Relaxed structures from a DFT study of these cases:
- the reaction [C5H7O2]* + Ru(tmm)(CO)3 → [C5H7O2]Ru(tmm)(CO)2* + CO (Ru(tmm)(CO)3 = tricarbonyl(trimethylenemethane)ruthenium) at a full inhibitor layer of acetylacetone (enol) (bound by Hacac + NH2* → C5H7O2* + NH3; 3.4 per nm²), less one molecule per cell, on amorphous Si3N4 with 4.3 NH2 and 4.3 NH per nm²
- the reaction Ru(tmm)(CO)3 → Ru(tmm)(CO)2* + CO (Ru(tmm)(CO)3 = tricarbonyl(trimethylenemethane)ruthenium) at a full inhibitor layer of acetylacetone (enol) (bound by Hacac + NH2* → C5H7O2* + NH3; 3.4 per nm²), less one molecule per cell, on amorphous Si3N4 with 4.3 NH2 and 4.3 NH per nm²
- tricarbonyl(trimethylenemethane)ruthenium adsorbed on a full inhibitor layer of acetylacetone (enol) (bound by Hacac + NH2* → C5H7O2* + NH3; 3.4 per nm²), less one molecule per cell, on amorphous Si3N4 with 4.3 NH2 and 4.3 NH per nm²
- the reaction N-H* + Ru(tmm)(CO)3 → N-Ru(CO)3(tmm·H)* (Ru(tmm)(CO)3 = tricarbonyl(trimethylenemethane)ruthenium) at a full inhibitor layer of acetylacetone (enol) (bound by Hacac + NH2* → C5H7O2* + NH3; 3.4 per nm²), less one molecule per cell, on amorphous Si3N4 with 4.3 NH2 and 4.3 NH per nm²
- the reaction [C5H7O2]* + Ru(tmm)(CO)3 → [C5H7O2]Ru(tmm)(CO)2* + CO (Ru(tmm)(CO)3 = tricarbonyl(trimethylenemethane)ruthenium) at a full inhibitor layer of acetylacetone (enol) (bound by Hacac + NH2* → C5H7O2* + NH3; 3.4 per nm²) on amorphous Si3N4 with 4.3 NH2 and 4.3 NH per nm²
- tricarbonyl(trimethylenemethane)ruthenium adsorbed on a full inhibitor layer of acetylacetone (enol) (bound by Hacac + NH2* → C5H7O2* + NH3; 3.4 per nm²) on amorphous Si3N4 with 4.3 NH2 and 4.3 NH per nm²
- the reaction N-H* + Ru(tmm)(CO)3 → N-Ru(CO)3(tmm·H)* (Ru(tmm)(CO)3 = tricarbonyl(trimethylenemethane)ruthenium) at a full inhibitor layer of acetylacetone (enol) (bound by Hacac + NH2* → C5H7O2* + NH3; 3.4 per nm²) on amorphous Si3N4 with 4.3 NH2 and 4.3 NH per nm²
- the reaction Ru(tmm)(CO)3 → Ru(tmm)(CO)2* + CO (Ru(tmm)(CO)3 = tricarbonyl(trimethylenemethane)ruthenium) at a full inhibitor layer of acetylacetone (enol) (bound by Hacac + NH2* → C5H7O2* + NH3; 3.4 per nm²) on amorphous Si3N4 with 4.3 NH2 and 4.3 NH per nm²

They can include metastable forms and reference structures, such as a clean host or a free molecule. Learned potentials proposed many of the starting structures, and made any amorphous part.

A slab (C22H49N43O9RuSi31), relaxed in r2SCAN+rVV10 with the first 39 atoms held:
155
Lattice="10.7284 0 0 0.5929 10.8538 0 0 0 30" pbc="T T F"
H 2.188 4.547 6
H 5.754 2.33 6.18
H 10.494 4.261 6.169
H 3.997 7.335 6.398
H 6.981 8.052 6.417
H 3.483 2.948 6.589
H 6.258 10.457 6.727
H 5.228 4.859 6.786
Si 1.007 4.577 6.898
H 1.956 8.568 7.009
H 10.335 1.802 7.178
N 3.734 6.919 7.282
Si 5.192 1.868 7.478
N 3.711 2.662 7.536
N 8.811 6.255 7.483
H 2.967 10.382 7.474
N 5.474 0.144 7.553
H 8.732 0.884 7.606
H 11.187 8.916 7.608
N 0.959 6.191 7.706
Si 7.428 7.49 7.714
N 8.138 0.096 7.828
Si 4.791 5.75 7.882
Si 2.231 7.385 7.867
N 10.335 8.554 8.019
N 1.193 3.546 8.275
Si 10.277 6.88 8.401
N 3.258 10.443 8.433
Si 10.619 2.415 8.501
N 6.178 6.616 8.522
Si 6.697 0.455 8.707
N 6.376 2.136 8.839
Si 2.889 3.427 8.774
Si 9.291 9.658 8.783
Si 8.696 4.95 8.914
N 7.897 8.588 8.904
N 9.094 3.269 8.985
N 3.942 4.813 9.137
N 2.371 7.853 9.543
Si 2.263 0.8 9.614
N 0.541 1.13 9.55
Si 3.488 9.265 9.636
Si 7.492 3.028 9.847
N 9.795 5.962 9.783
N 7.273 4.74 9.892
N 3.069 2.276 10.016
N 4.988 8.638 10.007
Si 6.645 8.922 10.038
Si 6.428 6.202 10.212
N 9.646 10.507 10.322
N 7.104 10.535 10.352
Si 3.93 5.099 10.817
N 3.441 10.577 10.802
Si 10.527 0.261 10.894
Si 1.968 7.074 11.101
N 7.047 7.589 11.086
N 5.016 6.29 11.238
N 2.313 5.341 11.305
Si 10.029 5.759 11.445
N 7.771 2.468 11.477
Si 8.424 10.338 11.525
Si 3.655 2.449 11.642
N 4.651 3.79 11.6
Si 4.713 7.958 11.62
N 0.971 9.695 11.647
N 11.106 7.063 11.717
N 10.523 4.123 11.8
N 3.045 7.993 12.128
N 10.483 1.378 12.235
N 4.746 1.285 12.277
Si 9.431 2.785 12.291
Si 1.429 4.239 12.347
Si 4.39 10.702 12.262
Si 10.65 8.561 12.431
N 8.96 8.859 12.392
H 5.093 4.101 12.452
N 8.722 6.031 12.517
Si 7.914 7.509 12.527
Si 6.466 1.768 12.594
N 2.212 2.702 12.617
N 5.292 9.283 12.601
N 7.397 0.388 12.919
Si 2.158 9.339 12.876
Si 1.251 1.354 13.203
H 8.583 5.312 13.222
N 2.948 10.829 13.306
H 3.74 6.086 13.568
H 5.24 9.037 13.599
H 7.884 10.683 13.754
N 9.029 3.284 13.879
O 1.271 4.914 13.872
O 6.927 7.525 13.88
N 0.893 8.723 13.874
N 6.276 2.803 14.023
H 6.851 3.642 14.004
H 3.842 4.391 14.085
H 5.308 3.037 14.208
H 9.77 3.751 14.406
C 3.571 5.403 14.4
H 8.585 2.619 14.5
H 1.029 8.011 14.581
O 0.625 1.498 14.728
H 10.02 10.199 14.685
C 2.137 5.364 14.781
H 9.304 8.131 14.995
O 4.333 8.323 15.011
H 4.2 5.697 15.233
H 9.042 6.404 15.177
C 7.261 7.584 15.183
H 3.239 1.62 15.361
H 9.094 0.865 15.475
C 8.695 7.383 15.509
C 9.756 10.65 15.641
C 1.242 1.133 15.878
O 10.308 4.751 16.015
C 1.722 5.727 16.021
H 8.801 10.254 15.99
C 2.507 1.854 16.141
H 2.315 2.929 16.106
C 4.93 8.095 16.066
C 6.345 7.797 16.162
H 8.16 4.944 16.511
Ru 6.382 2.705 16.622
H 9.314 2.736 16.584
C 0.431 5.427 16.596
H 8.881 7.488 16.575
C 10.828 10.287 16.627
C 0.732 0.213 16.722
C 5.735 0.94 16.669
H 2.469 6.146 16.675
C 4.796 3.635 16.935
O 5.892 10.745 16.874
H 2.93 1.593 17.107
C 7.453 4.578 17.241
H 6.749 7.773 17.166
H 3.15 8.414 17.217
C 8.553 2.41 17.281
C 4.185 8.117 17.376
O 10.669 9.332 17.388
O 3.99 4.276 17.464
H 1.922 10.84 17.598
H 6.808 5.307 17.716
H 8.724 1.467 17.784
H 4.225 7.129 17.844
C 7.797 3.398 17.964
C 10.921 5.946 17.988
H 10.947 7.041 17.981
H 4.67 8.812 18.065
H 9.962 5.597 18.363
C 6.716 2.851 18.74
H 0.995 5.614 18.652
C 8.198 9.168 18.933
H 6.863 1.892 19.223
H 6.038 3.529 19.245
O 8.369 10.206 19.336

A slab (C21H49N43O8RuSi31), relaxed in r2SCAN+rVV10 with the first 39 atoms held:
153
Lattice="10.7284 0 0 0.5929 10.8538 0 0 0 30" pbc="T T F"
H 2.188 4.547 6
H 5.754 2.33 6.18
H 10.494 4.261 6.169
H 3.997 7.335 6.398
H 6.981 8.052 6.417
H 3.483 2.948 6.589
H 6.258 10.457 6.727
H 5.228 4.859 6.786
Si 1.007 4.577 6.898
H 1.956 8.568 7.009
H 10.335 1.802 7.178
N 3.734 6.919 7.282
Si 5.192 1.868 7.478
N 3.711 2.662 7.536
N 8.811 6.255 7.483
H 2.967 10.382 7.474
N 5.474 0.144 7.553
H 8.732 0.884 7.606
H 11.187 8.916 7.608
N 0.959 6.191 7.706
Si 7.428 7.49 7.714
N 8.138 0.096 7.828
Si 4.791 5.75 7.882
Si 2.231 7.385 7.867
N 10.335 8.554 8.019
N 1.193 3.546 8.275
Si 10.277 6.88 8.401
N 3.258 10.443 8.433
Si 10.619 2.415 8.501
N 6.178 6.616 8.522
Si 6.697 0.455 8.707
N 6.376 2.136 8.839
Si 2.889 3.427 8.774
Si 9.291 9.658 8.783
Si 8.696 4.95 8.914
N 7.897 8.588 8.904
N 9.094 3.269 8.985
N 3.942 4.813 9.137
N 2.371 7.853 9.543
N 0.541 1.13 9.549
Si 2.264 0.8 9.615
Si 3.489 9.265 9.637
Si 7.493 3.028 9.846
N 9.795 5.962 9.782
N 7.273 4.74 9.892
N 3.068 2.277 10.017
N 4.988 8.638 10.007
Si 6.646 8.923 10.039
Si 6.428 6.202 10.213
N 9.646 10.508 10.321
N 7.104 10.535 10.351
Si 3.929 5.099 10.817
N 3.443 10.577 10.802
Si 10.527 0.262 10.892
Si 1.969 7.074 11.101
N 7.045 7.59 11.089
N 5.016 6.289 11.238
N 2.313 5.341 11.306
Si 10.03 5.759 11.443
N 7.771 2.468 11.475
Si 8.424 10.34 11.525
Si 3.653 2.449 11.644
N 4.65 3.79 11.6
Si 4.715 7.958 11.621
N 0.971 9.695 11.645
N 11.106 7.062 11.716
N 10.523 4.123 11.797
N 3.046 7.993 12.127
N 10.482 1.378 12.233
N 4.745 1.285 12.278
Si 9.431 2.785 12.289
Si 1.428 4.238 12.347
Si 4.39 10.702 12.264
Si 10.652 8.562 12.428
N 8.962 8.86 12.39
H 5.093 4.102 12.45
N 8.722 6.03 12.514
Si 7.916 7.51 12.528
Si 6.465 1.769 12.59
N 2.21 2.701 12.619
N 5.292 9.282 12.603
N 7.395 0.389 12.918
Si 2.158 9.339 12.873
Si 1.248 1.352 13.206
H 8.585 5.312 13.22
N 2.947 10.829 13.307
H 3.725 6.1 13.562
H 5.246 9.036 13.601
H 7.886 10.686 13.755
N 9.03 3.288 13.877
O 1.262 4.91 13.873
O 6.94 7.527 13.888
N 0.894 8.721 13.871
N 6.277 2.815 14.013
H 6.858 3.65 13.986
H 3.835 4.406 14.08
H 5.31 3.058 14.189
H 9.774 3.748 14.405
C 3.56 5.417 14.394
H 8.582 2.626 14.5
H 1.031 8.009 14.578
O 0.609 1.489 14.725
H 10.012 10.178 14.667
C 2.128 5.371 14.778
H 9.337 8.1 14.972
O 4.364 8.305 15.023
H 4.189 5.715 15.225
H 9.049 6.378 15.175
C 7.289 7.584 15.188
H 9.069 0.848 15.439
H 3.199 1.662 15.392
C 8.723 7.367 15.5
C 9.731 10.635 15.615
C 1.208 1.134 15.888
O 10.318 4.719 16.036
C 1.713 5.737 16.017
H 8.772 10.24 15.954
H 2.246 2.945 16.144
C 4.963 8.094 16.079
C 2.457 1.873 16.169
C 6.382 7.809 16.174
H 8.165 4.922 16.534
C 5.67 0.949 16.573
Ru 6.355 2.701 16.587
H 9.29 2.701 16.578
C 0.433 5.414 16.606
H 8.925 7.482 16.561
C 10.788 10.282 16.623
C 0.69 0.214 16.727
H 2.459 6.168 16.666
O 5.79 10.761 16.718
C 4.78 3.646 16.906
H 2.879 1.61 17.136
C 7.443 4.55 17.247
H 6.791 7.791 17.176
H 3.187 8.429 17.228
C 8.517 2.371 17.259
O 3.981 4.289 17.442
C 4.218 8.12 17.388
O 10.617 9.335 17.389
H 1.865 10.852 17.616
H 8.671 1.415 17.744
H 6.8 5.279 17.727
H 4.244 7.128 17.849
C 7.765 3.354 17.954
C 10.931 5.928 18
H 10.939 7.023 17.995
H 4.708 8.805 18.083
H 9.982 5.562 18.386
C 6.672 2.802 18.709
H 1.017 5.608 18.655
H 6.807 1.832 19.173
H 5.997 3.475 19.225

A slab (C22H49N43O9RuSi31), relaxed in r2SCAN+rVV10 with the first 39 atoms held:
155
Lattice="10.7284 0 0 0.5929 10.8538 0 0 0 30" pbc="T T F"
H 2.188 4.547 6
H 5.754 2.33 6.18
H 10.494 4.261 6.169
H 3.997 7.335 6.398
H 6.981 8.052 6.417
H 3.483 2.948 6.589
H 6.258 10.457 6.727
H 5.228 4.859 6.786
Si 1.007 4.577 6.898
H 1.956 8.568 7.009
H 10.335 1.802 7.178
N 3.734 6.919 7.282
Si 5.192 1.868 7.478
N 3.711 2.662 7.536
N 8.811 6.255 7.483
H 2.967 10.382 7.474
N 5.474 0.144 7.553
H 8.732 0.884 7.606
H 11.187 8.916 7.608
N 0.959 6.191 7.706
Si 7.428 7.49 7.714
N 8.138 0.096 7.828
Si 4.791 5.75 7.882
Si 2.231 7.385 7.867
N 10.335 8.554 8.019
N 1.193 3.546 8.275
Si 10.277 6.88 8.401
N 3.258 10.443 8.433
Si 10.619 2.415 8.501
N 6.178 6.616 8.522
Si 6.697 0.455 8.707
N 6.376 2.136 8.839
Si 2.889 3.427 8.774
Si 9.291 9.658 8.783
Si 8.696 4.95 8.914
N 7.897 8.588 8.904
N 9.094 3.269 8.985
N 3.942 4.813 9.137
N 2.371 7.853 9.543
N 0.549 1.138 9.549
Si 2.27 0.803 9.611
Si 3.486 9.263 9.632
N 9.801 5.959 9.782
Si 7.489 3.031 9.851
N 7.276 4.742 9.898
N 3.07 2.282 10.02
N 4.99 8.646 9.993
Si 6.644 8.928 10.035
Si 6.423 6.202 10.215
N 7.113 10.537 10.346
N 9.655 10.532 10.308
Si 3.928 5.089 10.824
N 3.437 10.572 10.793
Si 10.542 0.264 10.887
Si 1.975 7.07 11.102
N 7.019 7.601 11.102
N 5.002 6.292 11.217
N 2.312 5.335 11.328
Si 10.034 5.757 11.447
N 7.758 2.47 11.492
Si 8.441 10.347 11.506
Si 3.661 2.457 11.645
N 4.655 3.797 11.63
Si 4.734 7.956 11.607
N 0.982 9.69 11.62
N 0.387 7.059 11.725
N 10.515 4.111 11.798
N 3.058 8.001 12.115
N 4.75 1.266 12.23
N 10.496 1.365 12.244
Si 4.394 10.692 12.239
Si 9.438 2.774 12.304
N 8.98 8.865 12.347
Si 1.418 4.23 12.365
Si 10.663 8.57 12.42
H 5.14 4.142 12.454
N 8.74 6.052 12.515
Si 7.932 7.526 12.519
Si 6.459 1.752 12.576
N 2.219 2.699 12.63
N 5.3 9.282 12.589
Si 2.168 9.347 12.849
N 7.411 0.385 12.916
H 8.43 5.291 13.111
Si 1.263 1.344 13.208
N 2.964 10.827 13.29
H 3.449 6.389 13.604
H 5.295 9.068 13.599
H 7.803 10.605 13.679
N 9.02 3.198 13.894
O 1.185 4.848 13.91
O 6.45 4.949 13.909
O 7.038 7.682 13.926
N 0.905 8.746 13.858
N 6.057 2.631 14.094
H 3.827 4.73 14.07
H 5.058 2.484 14.222
C 3.39 5.67 14.421
H 8.527 2.517 14.452
H 9.718 3.644 14.491
C 6.407 3.969 14.604
H 1.029 8.055 14.589
O 0.698 1.44 14.77
C 1.986 5.409 14.819
H 9.488 7.261 14.841
H 3.322 1.916 15.231
C 7.372 7.442 15.194
O 4.608 8.666 15.184
H 10.205 10.812 15.222
H 8.684 5.767 15.27
H 3.983 6.038 15.251
C 8.705 6.841 15.473
H 6.897 0.196 15.577
H 9.726 9.189 15.797
C 1.457 1.134 15.851
H 2.275 3.084 16.044
C 2.612 2.045 16.058
C 1.553 5.681 16.076
C 10.197 10.128 16.068
H 8.749 1.693 16.186
C 6.517 7.701 16.224
C 5.169 8.219 16.189
O 10.329 4.336 16.269
H 5.365 0.227 16.474
Ru 6.368 3.295 16.456
H 8.98 6.978 16.516
C 6.454 0.213 16.571
C 0.83 9.875 16.635
C 1.235 0.087 16.673
H 2.243 6.237 16.696
C 0.399 5.136 16.761
H 9.625 10.578 16.882
H 3.124 1.839 16.995
C 8.145 2.088 16.989
C 4.732 4.093 16.983
H 7.32 10.129 17.062
H 6.895 7.448 17.205
O 1.072 8.805 17.19
C 6.964 1.374 17.381
C 7.237 4.584 17.406
H 3.382 8.432 17.367
C 4.439 8.209 17.509
H 2.568 10.801 17.452
O 3.921 4.596 17.626
H 8.73 2.612 17.736
H 4.562 7.251 18.02
O 7.742 5.341 18.113
C 11.02 5.552 18.207
H 4.881 8.968 18.165
H 10.951 6.642 18.267
C 6.152 1.893 18.382
H 5.194 1.43 18.586
H 10.163 5.084 18.681
H 1.209 5.273 18.733
H 6.548 2.547 19.149

A slab (C15H43N43O6Si31), relaxed in r2SCAN+rVV10 with the first 39 atoms held:
138
Lattice="10.7284 0 0 0.5929 10.8538 0 0 0 27.5" pbc="T T F"
H 2.188 4.547 6
H 5.754 2.33 6.18
H 10.494 4.261 6.169
H 3.997 7.335 6.398
H 6.981 8.052 6.417
H 3.483 2.948 6.589
H 6.258 10.457 6.727
H 5.228 4.859 6.786
Si 1.007 4.577 6.898
H 1.956 8.568 7.009
H 10.335 1.802 7.178
N 3.734 6.919 7.282
Si 5.192 1.868 7.478
N 3.711 2.662 7.536
N 8.811 6.255 7.483
H 2.967 10.382 7.474
N 5.474 0.144 7.553
H 8.732 0.884 7.605
H 11.187 8.916 7.608
N 0.959 6.191 7.706
Si 7.428 7.49 7.714
N 8.138 0.096 7.828
Si 4.791 5.75 7.882
Si 2.231 7.385 7.867
N 10.335 8.554 8.019
N 1.193 3.546 8.275
Si 10.277 6.88 8.401
N 3.258 10.443 8.433
Si 10.619 2.415 8.501
N 6.178 6.616 8.522
Si 6.697 0.455 8.707
N 6.376 2.136 8.839
Si 2.889 3.427 8.774
Si 9.291 9.658 8.783
Si 8.696 4.95 8.914
N 7.897 8.588 8.904
N 9.094 3.269 8.985
N 3.942 4.813 9.137
N 2.371 7.853 9.543
N 0.548 1.137 9.548
Si 2.267 0.796 9.614
Si 3.49 9.261 9.63
Si 7.499 3.026 9.842
N 9.782 5.976 9.792
N 7.275 4.739 9.893
N 3.068 2.27 10.009
N 4.985 8.624 10.003
Si 6.642 8.921 10.038
Si 6.425 6.197 10.217
N 7.106 10.532 10.337
N 9.651 10.54 10.299
Si 3.935 5.089 10.829
N 3.432 10.56 10.803
Si 10.535 0.267 10.879
Si 1.969 7.076 11.104
N 7.041 7.587 11.098
N 2.314 5.346 11.314
N 5.016 6.285 11.252
Si 10.018 5.765 11.45
N 7.792 2.454 11.456
Si 8.435 10.357 11.498
Si 3.66 2.449 11.631
N 4.644 3.789 11.607
Si 4.716 7.949 11.625
N 0.979 9.685 11.594
N 0.385 7.056 11.742
N 10.501 4.122 11.796
N 3.045 7.998 12.138
N 4.739 1.267 12.238
N 10.498 1.362 12.244
Si 9.427 2.768 12.289
Si 1.416 4.241 12.332
N 8.982 8.874 12.314
Si 4.382 10.707 12.258
Si 10.651 8.58 12.408
H 5.128 3.984 12.482
N 8.705 6.029 12.54
Si 7.955 7.536 12.514
Si 6.462 1.754 12.552
N 2.214 2.72 12.604
N 5.263 9.28 12.593
Si 2.145 9.367 12.838
N 7.393 0.373 12.894
Si 1.265 1.379 13.198
N 2.94 10.842 13.304
H 8.923 5.635 13.452
H 5.8 9.287 13.454
H 7.785 10.651 13.706
N 6.211 2.86 13.837
H 3.6 6.164 13.788
N 9.064 3.094 13.937
O 1.178 4.916 13.854
N 0.87 8.8 13.859
O 7.169 7.825 13.951
H 6.276 5.341 14.109
H 7.085 3.229 14.206
H 9.654 3.785 14.392
H 3.77 4.516 14.399
H 9.028 2.264 14.514
H 5.609 2.508 14.571
C 3.371 5.508 14.633
H 0.972 8.103 14.585
O 0.732 1.614 14.754
C 1.898 5.454 14.824
H 10.199 10.844 14.923
C 6.58 7.248 14.994
C 6.621 5.77 15.052
H 3.416 1.712 15.234
H 7.655 5.447 15.205
O 6.337 10.216 15.156
O 9.754 5.61 15.367
H 3.86 5.901 15.52
C 1.422 1.364 15.889
H 2.576 3.142 15.85
H 6.014 5.386 15.868
C 1.296 5.938 15.947
C 9.306 0.001 15.97
C 2.728 2.072 16.007
C 5.996 8.006 15.964
C 5.927 9.45 16.034
H 9.123 10.109 16.14
H 8.904 0.994 16.198
C 10.596 5.971 16.196
H 1.942 6.342 16.717
H 5.563 7.459 16.793
C 0.949 0.546 16.852
C 11.064 10.572 16.879
H 3.18 1.913 16.984
H 4.186 9.996 17.119
C 5.271 10.016 17.268
H 4.989 0.196 17.406
C 10.161 6.506 17.53
H 10.381 7.578 17.586
H 1.581 0.41 17.722
H 9.091 6.352 17.66
O 11.003 9.662 17.701
H 5.491 9.43 18.16
H 10.713 6.028 18.343

A slab (C22H49N43O9RuSi31), relaxed in r2SCAN+rVV10 with the first 39 atoms held:
155
Lattice="10.7284 0 0 0.5929 10.8538 0 0 0 30" pbc="T T F"
H 2.188 4.547 6
H 5.754 2.33 6.18
H 10.494 4.261 6.169
H 3.997 7.335 6.398
H 6.981 8.052 6.418
H 3.483 2.948 6.589
H 6.258 10.457 6.727
H 5.228 4.859 6.786
Si 1.007 4.577 6.898
H 1.956 8.568 7.009
H 10.335 1.802 7.178
N 3.734 6.919 7.282
Si 5.192 1.868 7.478
N 3.711 2.662 7.536
N 8.811 6.255 7.483
H 2.967 10.382 7.474
N 5.474 0.144 7.553
H 8.732 0.884 7.606
H 11.187 8.916 7.608
N 0.959 6.191 7.706
Si 7.428 7.49 7.714
N 8.138 0.096 7.828
Si 4.791 5.75 7.882
Si 2.231 7.385 7.867
N 10.335 8.554 8.019
N 1.193 3.546 8.275
Si 10.277 6.88 8.401
N 3.258 10.443 8.433
Si 10.619 2.415 8.501
N 6.178 6.616 8.522
Si 6.697 0.455 8.707
N 6.376 2.136 8.839
Si 2.889 3.427 8.774
Si 9.291 9.658 8.783
Si 8.696 4.95 8.914
N 7.897 8.588 8.904
N 9.094 3.269 8.985
N 3.942 4.813 9.137
N 2.371 7.853 9.543
N 0.549 1.138 9.548
Si 2.268 0.796 9.613
Si 3.491 9.26 9.63
Si 7.498 3.025 9.844
N 9.781 5.977 9.792
N 7.274 4.739 9.893
N 3.069 2.27 10.009
N 4.986 8.625 10.004
Si 6.643 8.922 10.039
Si 6.426 6.197 10.218
N 7.105 10.534 10.337
N 9.649 10.542 10.298
Si 3.935 5.089 10.829
N 3.434 10.561 10.802
Si 10.533 0.266 10.876
Si 1.97 7.074 11.103
N 7.036 7.59 11.103
N 5.015 6.285 11.25
N 2.314 5.344 11.311
N 7.792 2.454 11.459
Si 10.016 5.765 11.451
Si 8.435 10.359 11.5
Si 3.662 2.448 11.63
N 4.643 3.789 11.61
Si 4.723 7.949 11.625
N 0.978 9.685 11.59
N 0.386 7.055 11.744
N 10.5 4.122 11.796
N 3.047 7.997 12.136
N 4.741 1.268 12.241
N 10.495 1.361 12.243
Si 9.427 2.769 12.294
Si 1.416 4.239 12.329
N 8.982 8.874 12.313
Si 4.385 10.707 12.256
Si 10.651 8.58 12.405
H 5.129 3.983 12.484
N 8.702 6.031 12.539
Si 7.951 7.539 12.52
Si 6.465 1.756 12.557
N 2.211 2.715 12.599
N 5.265 9.281 12.595
Si 2.147 9.365 12.831
N 7.397 0.374 12.899
Si 1.265 1.375 13.184
N 2.938 10.84 13.3
H 8.912 5.633 13.452
H 5.795 9.291 13.461
H 7.78 10.648 13.707
N 6.215 2.867 13.838
H 3.621 6.196 13.778
N 9.076 3.103 13.94
O 1.194 4.908 13.853
N 0.871 8.801 13.856
O 7.17 7.828 13.959
H 6.26 5.351 14.146
H 7.089 3.243 14.2
H 9.644 3.816 14.389
H 3.786 4.547 14.385
H 9.035 2.289 14.539
H 5.625 2.513 14.581
C 3.385 5.538 14.62
H 0.988 8.084 14.561
O 0.728 1.583 14.754
C 1.912 5.49 14.798
C 6.581 7.263 15.012
C 6.619 5.786 15.081
O 6.348 10.231 15.147
H 10.309 10.66 15.082
H 3.426 1.701 15.161
H 7.654 5.459 15.221
O 9.765 5.638 15.33
H 3.865 5.932 15.512
H 2.614 3.158 15.747
C 1.445 1.4 15.87
C 2.76 2.093 15.937
H 6.022 5.41 15.909
C 1.303 6.045 15.885
C 6.004 8.029 15.98
C 5.947 9.476 16.041
C 10.604 6.123 16.1
C 9.964 10.828 16.102
H 8.919 0.969 16.151
H 9.21 10.09 16.372
H 1.947 6.486 16.635
H 5.564 7.494 16.812
C 0.992 0.659 16.913
H 3.226 1.96 16.911
H 4.227 10.058 17.138
C 11.101 10.764 17.072
H 10.391 7.928 17.238
C 10.16 6.862 17.328
C 5.314 10.058 17.278
H 5.051 0.232 17.417
C 9.802 3.232 17.53
H 9.088 6.74 17.477
H 1.651 0.603 17.768
O 10.954 10.042 18.084
O 10.498 3.757 18.244
H 10.707 6.519 18.207
H 5.518 9.468 18.171
O 3.3 7.439 18.46
C 2.591 8.237 18.911
Ru 1.499 9.489 19.776
C 2.83 10.804 19.874
O 3.097 0.703 20.046
H 9.649 8.312 20.049
C 10.603 8.107 20.52
H 10.892 7.066 20.601
H 9.854 10.662 20.813
C 10.806 10.405 21.265
C 11.122 9.032 21.469
C 1.776 8.796 21.812
H 10.66 0.295 21.911
H 2.116 7.77 21.897
H 2.273 9.503 22.465

A slab (C21H49N43O8RuSi31), relaxed in r2SCAN+rVV10 with the first 39 atoms held:
153
Lattice="10.7284 0 0 0.5929 10.8538 0 0 0 30" pbc="T T F"
H 2.188 4.547 6
H 5.754 2.33 6.18
H 10.494 4.261 6.169
H 3.997 7.335 6.398
H 6.981 8.052 6.418
H 3.483 2.948 6.589
H 6.258 10.457 6.727
H 5.228 4.859 6.786
Si 1.007 4.577 6.898
H 1.956 8.568 7.009
H 10.335 1.802 7.178
N 3.734 6.919 7.282
Si 5.192 1.868 7.478
N 3.711 2.662 7.536
N 8.811 6.255 7.483
H 2.967 10.382 7.474
N 5.474 0.144 7.553
H 8.732 0.884 7.606
H 11.187 8.916 7.608
N 0.959 6.191 7.706
Si 7.428 7.49 7.714
N 8.138 0.096 7.828
Si 4.791 5.75 7.882
Si 2.231 7.385 7.867
N 10.335 8.554 8.019
N 1.193 3.546 8.275
Si 10.277 6.88 8.401
N 3.258 10.443 8.433
Si 10.619 2.415 8.501
N 6.178 6.616 8.522
Si 6.697 0.455 8.707
N 6.376 2.136 8.839
Si 2.889 3.427 8.774
Si 9.291 9.658 8.783
Si 8.696 4.95 8.914
N 7.897 8.588 8.904
N 9.094 3.269 8.985
N 3.942 4.813 9.137
N 2.371 7.853 9.543
N 0.549 1.138 9.549
Si 2.268 0.796 9.613
Si 3.491 9.26 9.63
Si 7.499 3.025 9.843
N 9.781 5.977 9.792
N 7.274 4.739 9.893
N 3.069 2.27 10.009
N 4.986 8.625 10.004
Si 6.643 8.922 10.039
Si 6.425 6.196 10.217
N 7.106 10.534 10.337
N 9.65 10.542 10.299
Si 3.935 5.089 10.829
N 3.434 10.561 10.802
Si 10.534 0.265 10.878
Si 1.97 7.074 11.104
N 7.036 7.589 11.102
N 5.015 6.284 11.25
N 2.314 5.344 11.312
N 7.793 2.453 11.457
Si 10.016 5.764 11.451
Si 8.436 10.359 11.5
Si 3.662 2.449 11.63
N 4.643 3.788 11.609
Si 4.723 7.948 11.625
N 0.979 9.683 11.592
N 0.386 7.054 11.744
N 10.5 4.121 11.795
N 3.047 7.998 12.136
N 4.741 1.267 12.241
N 10.498 1.359 12.246
Si 9.428 2.767 12.291
Si 1.416 4.24 12.331
N 8.982 8.873 12.311
Si 4.385 10.706 12.256
Si 10.65 8.579 12.406
H 5.131 3.982 12.483
N 8.703 6.03 12.539
Si 7.952 7.538 12.519
Si 6.465 1.755 12.557
N 2.212 2.716 12.6
N 5.266 9.281 12.595
Si 2.146 9.364 12.833
N 7.398 0.374 12.898
Si 1.267 1.376 13.188
N 2.939 10.839 13.301
H 8.919 5.638 13.453
H 5.799 9.291 13.459
H 7.778 10.647 13.705
N 6.213 2.868 13.834
H 3.583 6.245 13.798
N 9.073 3.091 13.939
O 1.186 4.906 13.854
N 0.869 8.8 13.859
O 7.171 7.827 13.956
H 6.241 5.358 14.128
H 7.088 3.241 14.199
H 9.64 3.802 14.392
H 3.787 4.592 14.377
H 9.043 2.265 14.522
H 5.617 2.52 14.575
C 3.364 5.568 14.63
H 0.981 8.086 14.568
O 0.742 1.587 14.762
C 1.893 5.486 14.81
C 6.575 7.262 15.005
C 6.599 5.784 15.066
O 6.363 10.229 15.145
H 10.31 10.659 15.133
H 3.458 1.654 15.154
H 7.631 5.449 15.208
O 9.741 5.614 15.328
H 3.838 5.958 15.528
H 2.671 3.154 15.661
C 1.473 1.42 15.872
C 2.797 2.099 15.907
H 5.996 5.41 15.89
C 1.275 6.004 15.909
C 6.003 8.029 15.974
C 5.957 9.475 16.038
C 10.574 6.053 16.129
C 9.406 0.009 16.158
H 8.994 1.022 16.191
H 9.227 10.157 16.462
H 1.912 6.434 16.67
H 5.556 7.495 16.803
C 1.039 0.686 16.928
H 3.261 2.007 16.887
H 4.241 10.082 17.125
C 11.162 10.771 17.095
C 5.327 10.059 17.274
H 5.08 0.226 17.425
C 10.123 6.697 17.409
H 9.036 6.714 17.46
H 10.515 7.714 17.498
H 1.713 0.631 17.77
O 11.049 10.002 18.077
H 5.512 9.459 18.164
H 10.525 6.146 18.263
O 3.377 7.35 18.42
C 2.679 8.158 18.871
Ru 1.616 9.429 19.746
C 2.966 10.724 19.834
O 3.244 0.61 20.004
H 9.75 8.304 20.06
C 10.706 8.079 20.518
H 10.975 7.033 20.595
H 10.016 10.654 20.821
C 10.969 10.375 21.257
C 0.53 8.995 21.458
C 1.913 8.73 21.777
H 0.122 0.254 21.896
H 2.233 7.698 21.857
H 2.437 9.427 22.421
